Relaxed point defects in MnAlCs2C6N6 (Fm-3m)

Each is one defect in a periodic cell, named by the atoms that it adds and removes. Nearby atoms may have rearranged, and its site needn't be the most stable one. Unless it was free, the lattice is the bulk crystal's, which may come from another functional.

One interstitial H atom (Al4C24Cs8HMn4N24, charge +1), loosely relaxed in HSE06:
65
Lattice="0 10.0394 0 -10.0394 0 0 0 0 10.0394" pbc="T T T"
N -2.981 0.027 0.007
C -8.081 0.122 0.009
Al -4.951 0.078 0.012
N -6.914 0.207 0.03
N -4.9 2.024 0.007
C -5 3.195 0.001
N -8.133 5.046 0
Al -0.052 4.954 -0.001
N -0.186 6.911 0.014
C -5.042 6.982 0.002
C -0.144 8.076 0.004
N -5.024 8.159 0.01
N -0.034 4.956 1.949
C -5.043 5.061 1.885
C -9.955 9.962 1.879
N -4.955 0.053 1.96
Cs -7.456 2.582 2.575
Cs -2.549 2.56 2.573
Cs -7.463 7.453 2.61
Cs -2.576 7.465 2.579
N -9.993 9.995 3.044
C -4.991 0.022 3.135
N -5.023 5.03 3.061
C -0.014 4.987 3.124
Mn -5.011 0.007 5.029
N -10.029 1.937 4.989
C -5.012 1.894 5.026
C -10.036 3.112 5.008
N -5.018 3.069 5.02
C -8.155 5.008 5.014
N -6.978 5.021 5.012
Al -5.02 5.023 5.016
N -3.065 5.025 5.021
C -1.89 5.012 5.02
Mn -0.001 5.005 5.018
C -10.037 6.896 5.014
N -5.024 6.982 5.016
N -10.03 8.072 5.011
C -5.014 8.158 5.024
Al -10.031 10.025 4.996
N -8.078 10.023 5.019
C -6.902 10.036 5.025
C -3.118 10.036 5.013
N -1.942 10.025 4.984
C -4.995 0.021 6.924
C -0.013 4.991 6.912
N -10.035 10.025 6.949
N -5.03 5.034 6.973
Cs -7.454 7.435 7.389
Cs -7.464 2.583 7.455
Cs -2.555 2.563 7.455
Cs -2.578 7.471 7.457
N -4.972 0.051 8.1
N -0.031 4.973 8.088
C -5.046 5.062 8.148
C -9.995 9.992 8.113
H -8.747 9.01 9.819
C -1.817 0.005 10.036
C -9.994 1.824 10.022
N -10.018 2.988 10.029
N -1.999 4.898 10.034
C -3.169 5.012 10.035
C -6.957 5.065 10.038
Mn -5.058 5.083 10.036
Mn -9.93 9.942 10.013

One interstitial H atom (Al4C24Cs8HMn4N24, atomic moments summing to 0.8 μB), loosely relaxed in HSE06:
65
Lattice="0 10.0394 0 -10.0394 0 0 0 0 10.0394" pbc="T T T"
Al -5.044 0.157 0.009
N -6.971 0.415 0.041
N -4.873 2.109 0.002
N -5.149 8.226 0.007
N -0.018 4.927 1.946
C -5.029 5.11 1.88
C -10.036 9.966 1.883
N -5.01 0.122 1.967
Cs -7.509 2.502 2.465
Cs -2.491 2.496 2.504
Cs -2.554 7.541 2.503
Cs -7.529 7.479 2.594
C -5.011 0.057 3.139
N -5.018 5.048 3.053
C -0.008 4.965 3.12
N -10.029 10.004 3.057
Mn -5.016 0.013 5.027
N -10.031 1.929 5.014
C -5.013 1.902 5.023
C -10.035 3.104 5.012
N -5.011 3.076 5.014
C -8.151 5.002 5.006
N -6.975 5.023 5.003
Al -5.017 5.027 5.01
N -3.064 5.036 5.016
C -1.889 5.011 5.014
Mn 0 4.993 5.01
C -0.002 6.883 5.008
N -5.028 6.988 5.01
N 0 8.058 5.007
C -5.019 8.164 5.02
Al -10.035 10.016 5.011
N -8.079 10.008 5.014
C -6.904 10.034 5.02
C -3.125 10.038 5.023
N -1.951 10.02 5.012
C -5.03 0.053 6.917
C -0.009 4.968 6.901
N -5.027 5.053 6.966
N -10.027 9.998 6.964
Cs -7.526 7.453 7.383
Cs -2.504 2.5 7.524
Cs -2.556 7.543 7.526
Cs -7.516 2.496 7.568
N -5.045 0.117 8.09
N -0.018 4.93 8.075
C -5.033 5.113 8.141
C -10.036 9.963 8.139
H -8.047 8.744 9.942
N -3.086 0.041 10.035
C -1.912 0.01 10.034
C -9.995 1.782 10.029
N -9.991 2.957 10.028
C -4.963 3.279 10.034
N -1.983 4.893 10.027
Al -0.023 4.912 10.03
N -8.104 5.022 10.032
C -6.93 5.089 10.032
C -3.147 5.063 10.027
Mn -5.038 5.155 10.029
N -0.124 6.859 10.035
C -5.091 7.051 10.035
C -0.132 8.031 10.036
C -8.048 9.885 10.033
Mn -0.026 9.93 10.031

One interstitial H atom (Al4C24Cs8HMn4N24, charge -1), loosely relaxed in HSE06:
65
Lattice="0 10.0394 0 -10.0394 0 0 0 0 10.0394" pbc="T T T"
C -8.243 0.026 0.026
N -7.059 0.027 0.011
N -0.05 3.082 0.008
N -8.115 5.036 0.007
C -6.941 5.039 0
Al -0.03 5.041 0.002
N -0.039 6.999 0.007
C -0.065 8.182 -0.001
N -5.054 0.022 1.943
C -5.043 5.047 1.879
C -0.335 0.029 2.014
N -0.041 5.043 1.957
H -1.447 0.075 2.279
Cs -2.545 2.608 2.447
Cs -7.658 2.354 2.475
Cs -2.512 7.517 2.452
Cs -7.646 7.715 2.472
N -9.585 10.032 3.003
C -4.983 0.021 3.116
N -5.01 5.049 3.053
C -0.003 5.036 3.131
Al -9.899 0.012 4.901
C -3.006 0.014 4.927
N -1.833 0.005 4.871
Mn -4.899 0.026 5.007
C -4.933 1.914 5.001
N -9.944 1.976 4.996
C -9.995 3.148 5.011
N -4.979 3.089 5.001
Mn -10.024 5.034 5.018
C -8.131 5.029 5.016
N -6.957 5.034 5.015
Al -5.007 5.045 5.007
N -3.048 5.046 5.012
C -1.872 5.037 5.022
C -9.983 6.916 5.016
N -4.992 6.999 5.015
N -9.926 8.088 5.006
C -4.942 8.173 5.008
C -6.776 0.021 5.086
N -7.946 0.019 5.172
N -10.036 0.016 6.913
C -4.953 0.022 6.896
C -10.035 5.031 6.907
N -5.006 5.037 6.961
Cs -2.436 2.46 7.497
Cs -2.437 7.615 7.502
Cs -7.612 2.467 7.574
Cs -7.605 7.613 7.57
N -5.085 0.023 8.064
C -0.02 0.02 8.096
C -5.036 5.04 8.135
N -0.017 5.037 8.082
C -1.96 0.02 9.943
Al -5.096 0.022 10.026
N -3.139 0.02 9.987
Mn -0.083 0.02 9.973
C -0.071 1.899 10.038
N -5.094 1.978 10.02
C -5.07 3.153 10.025
Mn -5.05 5.042 10.025
C -3.164 5.048 10.017
N -1.989 5.05 10.018
C -5.071 6.931 10.021
N -5.097 8.105 10.017

One interstitial H atom (Al4C24Cs8HMn4N24, charge -2, atomic moments summing to 0.7 μB), loosely relaxed in HSE06:
65
Lattice="0 10.0394 0 -10.0394 0 0 0 0 10.0394" pbc="T T T"
N -8.14 5.017 0.01
N -2.019 4.981 0.004
Al -0.06 4.981 0.025
C -0.149 1.826 0.094
N -0.138 6.941 0.111
C -2.118 10.032 0.09
C -0.241 8.123 0.201
Mn -0.278 9.997 0.254
C -5.047 5.091 1.833
N -5.256 0.061 1.857
N -0.047 4.94 1.982
Cs -7.672 2.246 2.14
C -0.085 10.028 2.135
Cs -7.717 7.736 2.326
Cs -2.48 2.377 2.446
Cs -2.531 7.657 2.48
C -5.024 0.031 3.009
N -4.996 5.043 3.005
C -0.007 4.972 3.155
N -10.005 0.003 3.321
Mn -4.873 0.005 4.898
C -4.908 1.899 4.915
N -4.966 3.071 4.948
N -4.976 6.983 4.948
C -4.913 8.156 4.917
C -6.759 0.005 4.954
Mn -10.01 5.008 5.045
C -8.119 5.015 4.991
N -6.945 5.029 4.954
Al -4.988 5.021 4.957
N -3.037 5.021 4.976
C -1.864 5.011 5.021
N -7.928 10.032 5.042
C -2.978 0.006 5.07
C -9.982 6.9 5.102
C -9.981 3.116 5.155
N -9.93 8.068 5.229
N -9.929 1.951 5.296
N -1.826 10.037 5.31
Al -9.871 10.031 5.365
C -4.957 0.035 6.779
N -5.003 5.041 6.916
C 0.001 5.021 6.935
Cs -7.39 7.524 7.242
N -9.586 9.979 7.275
Cs -7.497 2.488 7.563
Cs -2.307 2.266 7.708
Cs -2.299 7.777 7.712
N -5.053 0.073 7.946
N -0.041 5.022 8.108
C -5.035 5.083 8.09
C -9.55 9.928 8.529
C -8.25 9.688 9.512
H -8.099 8.591 9.596
N -7.2 0.441 9.699
Al -5.328 0.115 9.902
N -5.337 8.175 9.922
N -5.028 2.066 9.966
N -0.072 3.012 10.026
C -5.035 3.238 9.98
C -6.967 5.056 10.007
Mn -5.076 5.123 9.98
C -3.189 5.083 10.007
C -5.2 7.009 9.953
N -3.305 10.021 10.003

One interstitial H atom (Al4C24Cs8HMn4N24, charge -3), relaxed in HSE06:
65
Lattice="0 10.0394 0 -10.0394 0 0 0 0 10.0394" pbc="T T T"
N -8.134 4.988 0.023
N -2.015 4.981 0.017
Al -0.056 4.96 0.037
C -0.185 1.786 0.112
C -2.156 10.008 0.119
N -0.118 6.928 0.153
C -0.235 8.118 0.258
Mn -0.347 9.978 0.324
N -5.257 0.045 1.821
C -5.043 5.084 1.84
Cs -7.713 2.08 1.961
N -0.044 4.896 1.996
C -0.125 10.038 2.172
Cs -7.749 7.816 2.295
Cs -2.468 2.341 2.411
Cs -2.527 7.682 2.46
C -5.026 0.034 2.973
N -4.991 5.051 3.013
C -0.001 4.957 3.167
N -9.997 0.018 3.36
C -6.753 0.032 4.947
Mn -4.869 0.02 4.857
C -4.902 1.914 4.894
N -4.968 6.999 4.941
C -4.908 8.172 4.888
C -2.976 0.013 5.022
N -4.962 3.086 4.951
C -8.116 5.031 5.006
N -6.943 5.048 4.967
Al -4.988 5.038 4.965
N -3.035 5.038 4.984
C -1.862 5.029 5.031
N -7.919 0.023 5.07
Mn -10.009 5.027 5.056
C -9.978 6.917 5.12
C -9.982 3.135 5.165
N -1.83 0.002 5.286
N -9.938 1.971 5.307
N -9.923 8.082 5.26
Al -9.869 0.012 5.406
C -4.904 0.031 6.735
C -10.034 5.043 6.945
N -5.005 5.06 6.922
Cs -7.384 7.649 7.284
N -9.692 10.015 7.309
Cs -7.484 2.468 7.55
Cs -2.239 2.174 7.738
Cs -2.185 7.867 7.761
N -4.973 0.044 7.904
N -0.035 5.037 8.118
C -5.036 5.088 8.097
C -9.473 9.879 8.567
C -8.282 9.683 9.436
N -7.168 0.418 9.576
H -8.207 8.612 9.702
Al -5.364 0.102 9.847
N -5.033 2.056 9.926
N -5.34 8.154 9.903
N -0.083 2.978 10.02
C -5.03 3.226 9.965
C -6.961 5.036 10.02
Mn -5.071 5.109 9.989
C -3.185 5.08 10.014
C -5.2 6.991 9.952
N -3.345 10.006 10.01
